Relaxed structures: Pnnm In4Te3(010) on I-43d Th3P4(110)

2 cells of In4Te3(010) on 2 of Th3P4(110), with [001] along [001]; the film is strained by −2.8% and −4.7% in the plane and +4.3% along its normal. The learned potential PET-MAD placed the film on the substrate, for up to three pairs of terminations. DFT then relaxed up to 6 Å on each side of the interface, with the rest of the substrate held and the rest of the film rigid, and the same atoms of each slab alone.

The interface (48 In, 64 P, 36 Te and 48 Th atoms), relaxed in r2SCAN+rVV10:
196
Lattice="4.9938 7.0623 0 -9.9876 7.0623 0 0 0 67.2" pbc="T T F"
P 0.758 3.299 7.69
P -1.739 10.361 7.69
Th -7.887 5.726 8.54
Th -0.396 5.726 8.54
P -5.862 7.71 8.559
P 1.629 7.71 8.559
Th -0.76 1.592 9.253
Th -3.257 8.655 9.253
P -3.216 5.621 9.492
P -5.713 12.684 9.492
Th -7.087 10.12 9.688
Th 0.404 10.12 9.688
P 0.381 4.24 10.746
P -8.394 7.724 10.688
P -0.903 7.724 10.688
P -2.116 11.302 10.746
Th -5.582 6.637 11.431
Th 1.909 6.637 11.431
P -2.209 2.335 11.584
P -4.706 9.397 11.584
Th -1.922 5.275 12.127
Th -4.419 12.338 12.127
P -4.634 4.051 12.706
P 2.857 4.051 12.706
Th 0.604 2.215 12.941
Th -1.893 9.277 12.941
P -7.417 7.062 13.677
P -3.672 7.062 13.677
P 0.074 7.062 13.677
P 3.819 7.062 13.677
Th -3.121 2.207 14.441
Th -5.618 9.269 14.441
P -0.857 4.085 14.636
P -3.354 11.147 14.636
Th -5.618 5.297 15.206
Th 1.873 5.297 15.206
P 1.64 2.319 15.775
P -0.857 9.382 15.775
Th -9.363 6.621 15.97
Th -1.873 6.621 15.97
P -3.354 4.189 16.735
P -4.602 7.72 16.735
P 2.889 7.72 16.735
P -5.851 11.251 16.735
Th -0.624 3.09 17.499
Th -3.121 10.152 17.499
P -7.099 5.851 17.694
P 0.392 5.851 17.694
Th -6.866 8.828 18.264
Th 0.624 8.828 18.264
P 0.392 0.554 18.833
P -2.105 7.616 18.833
Th -4.37 5.738 19.028
Th 3.121 5.738 19.028
P -2.423 3.531 19.793
P 1.322 3.531 19.793
P -4.92 10.593 19.793
P -1.175 10.593 19.793
Th -8.115 5.738 20.557
Th -0.624 5.738 20.557
P -5.851 7.616 20.752
P 1.64 7.616 20.752
Th -0.624 1.766 21.322
Th -3.121 8.828 21.322
P -3.354 5.851 21.892
P 4.137 5.851 21.892
Th -4.37 3.09 22.086
Th -6.866 10.152 22.086
P 0.392 4.189 22.851
P -8.348 7.72 22.851
P -0.857 7.72 22.851
P -2.105 11.251 22.851
Th -5.618 6.621 23.615
Th 1.873 6.621 23.615
P -2.105 2.319 23.81
P -4.602 9.382 23.81
Th -1.873 5.297 24.38
Th -4.37 12.359 24.38
P -4.602 4.085 24.95
P 2.888 4.085 24.95
Th 0.624 2.207 25.144
Th -1.873 9.269 25.144
P -7.417 7.062 25.909
P -3.672 7.062 25.909
P 0.074 7.062 25.909
P 3.819 7.062 25.909
Th -3.117 2.209 26.672
Th -5.627 9.265 26.677
P -0.85 4.07 26.888
P -3.356 11.139 26.867
Th 1.876 5.288 27.426
Th -5.623 5.282 27.459
P -8.316 9.388 28.033
P -0.873 9.369 28.015
Th -9.343 6.614 28.174
Th -1.88 6.621 28.178
P -4.655 7.706 28.938
P -5.891 11.238 28.93
P -3.352 4.176 28.987
P 2.855 7.713 28.976
Th -3.259 10.177 29.715
Th -0.605 3.02 29.786
P 0.456 5.856 29.895
P -6.978 5.711 30.055
Th 0.618 8.758 30.422
Th -6.936 8.768 30.548
P -9.526 7.567 30.878
P -2.175 7.78 31.063
Th 3.306 5.745 31.241
Th -4.385 5.823 31.166
P -2.659 3.62 31.854
P -4.945 10.656 31.94
In -0.961 5.617 32.068
Te 1.34 3.492 32.488
In -4.329 8.475 33.013
Te 1.757 7.665 33.317
In -2.466 3.291 34.361
In -0.433 6.286 34.645
Te -4.882 4.888 34.88
Te -2.36 8.421 35.188
In -1.537 2.656 36.892
In -3.784 6.612 36.97
In -1.098 10.331 37.006
In 0.782 5.978 37.056
Te -7.79 6.873 37.135
Te -5.232 10.373 37.167
Te 0.983 8.697 38.066
Te -1.707 5.163 38.335
In 0.229 1.205 38.447
In 2.765 4.699 38.467
In -5.551 7.898 38.706
In -3.01 11.487 38.703
Te 1.279 3.103 40.323
Te 3.776 6.634 40.323
In -2.348 3.062 40.685
Te -4.877 4.819 40.676
In 0.149 6.593 40.685
Te -2.38 8.35 40.676
In -6.497 8.581 41.265
In -4 12.112 41.265
In -3.663 6.618 42.521
In -1.166 10.149 42.521
In -0.323 1.539 43.089
In 2.174 5.07 43.089
Te -7.772 6.842 43.106
Te -5.275 10.373 43.106
Te -1.451 5.031 43.474
Te 1.046 8.562 43.474
In -4.829 7.438 44.909
In -2.332 10.969 44.909
In -2.87 3.382 45.383
In -0.373 6.913 45.383
Te 1.26 3.122 45.593
Te 3.757 6.653 45.593
Te -4.98 4.893 46.422
Te -2.483 8.424 46.422
In -6.618 8.673 46.641
In -4.121 12.204 46.641
In -1.089 2.12 47.107
In 1.408 5.651 47.107
Te -7.694 6.795 48.55
Te -5.197 10.326 48.55
Te -1.536 5.08 48.916
In -4.066 6.843 48.932
Te 0.961 8.611 48.916
In -1.569 10.374 48.932
In 0.083 1.325 49.499
In 2.58 4.856 49.499
In -2.757 3.285 50.757
In -0.26 6.816 50.757
Te 1.367 3.054 51.344
Te 3.864 6.585 51.344
In -6.09 8.356 51.327
In -3.593 11.887 51.327
Te -4.971 4.867 51.706
Te -2.474 8.398 51.706
In -1.745 2.594 53.251
In 0.752 6.125 53.251
In -3.494 6.47 53.605
In -0.997 10.001 53.605
Te -7.675 6.797 53.826
Te -5.178 10.328 53.826
In 0.151 1.253 54.782
In 2.647 4.784 54.782
Te -1.44 5.024 54.791
Te 1.057 8.556 54.791
In -5.322 7.782 55.236
In -2.825 11.313 55.236
Te 1.329 3.069 56.776
Te 3.826 6.6 56.776
In -6.365 8.511 57.698
In -3.868 12.042 57.698
In -0.148 1.471 59.2
In 2.349 5.003 59.2
Te -7.598 6.734 59.513
Te -5.101 10.265 59.513

The strained slab of Pnnm In4Te3(010) alone (48 In and 36 Te atoms), relaxed in r2SCAN+rVV10:
84
Lattice="4.9938 7.0623 0 -9.9876 7.0623 0 0 0 40.32" pbc="T T F"
Te -1.375 4.959 6.678
Te 1.121 8.491 6.678
In -3.886 6.732 6.94
In -1.389 10.264 6.941
In -2.665 3.223 8.485
In -0.168 6.754 8.485
Te -4.952 4.839 9.375
Te -2.455 8.37 9.374
In -1.59 2.472 10.928
In 0.907 6.003 10.928
In -3.638 6.558 11.365
Te -7.741 6.807 11.356
In -1.141 10.089 11.364
Te -5.244 10.338 11.356
Te -1.478 5.04 12.32
Te 1.019 8.572 12.32
In 0.223 1.176 12.59
In 2.72 4.707 12.59
In -5.536 7.897 12.899
In -3.039 11.428 12.899
Te 1.262 3.091 14.478
Te 3.759 6.622 14.478
In -2.365 3.05 14.841
Te -4.894 4.807 14.832
In 0.132 6.581 14.841
Te -2.397 8.338 14.832
In -6.514 8.569 15.42
In -4.017 12.1 15.42
In -3.68 6.606 16.676
In -1.184 10.137 16.676
In -0.34 1.527 17.244
In 2.157 5.058 17.244
Te -7.789 6.83 17.261
Te -5.292 10.361 17.261
Te -1.468 5.019 17.629
Te 1.029 8.551 17.629
In -4.846 7.426 19.064
In -2.349 10.957 19.064
In -2.887 3.37 19.538
In -0.39 6.901 19.538
Te 1.243 3.11 19.747
Te 3.739 6.641 19.747
Te -4.997 4.881 20.577
Te -2.5 8.412 20.577
In -6.635 8.661 20.796
In -4.138 12.192 20.796
In -1.107 2.108 21.262
In 1.39 5.639 21.262
Te -7.711 6.783 22.705
Te -5.215 10.315 22.705
Te -1.553 5.068 23.071
In -4.083 6.831 23.087
Te 0.944 8.599 23.071
In -1.587 10.363 23.087
In 0.066 1.313 23.654
In 2.563 4.844 23.654
In -2.774 3.273 24.912
In -0.277 6.805 24.912
Te 1.35 3.042 25.499
Te 3.846 6.574 25.499
In -6.107 8.344 25.482
In -3.61 11.875 25.482
Te -4.988 4.855 25.861
Te -2.491 8.386 25.861
In -1.762 2.582 27.406
In 0.735 6.114 27.406
In -3.511 6.458 27.76
In -1.014 9.989 27.76
Te -7.692 6.785 27.981
Te -5.195 10.316 27.981
In 0.133 1.241 28.937
In 2.63 4.772 28.937
Te -1.457 5.013 28.946
Te 1.04 8.544 28.946
In -5.339 7.77 29.391
In -2.842 11.301 29.391
Te 1.311 3.057 30.931
Te 3.808 6.588 30.931
In -6.382 8.499 31.853
In -3.885 12.03 31.853
In -0.165 1.46 33.355
In 2.332 4.991 33.355
Te -7.615 6.722 33.668
Te -5.119 10.253 33.668
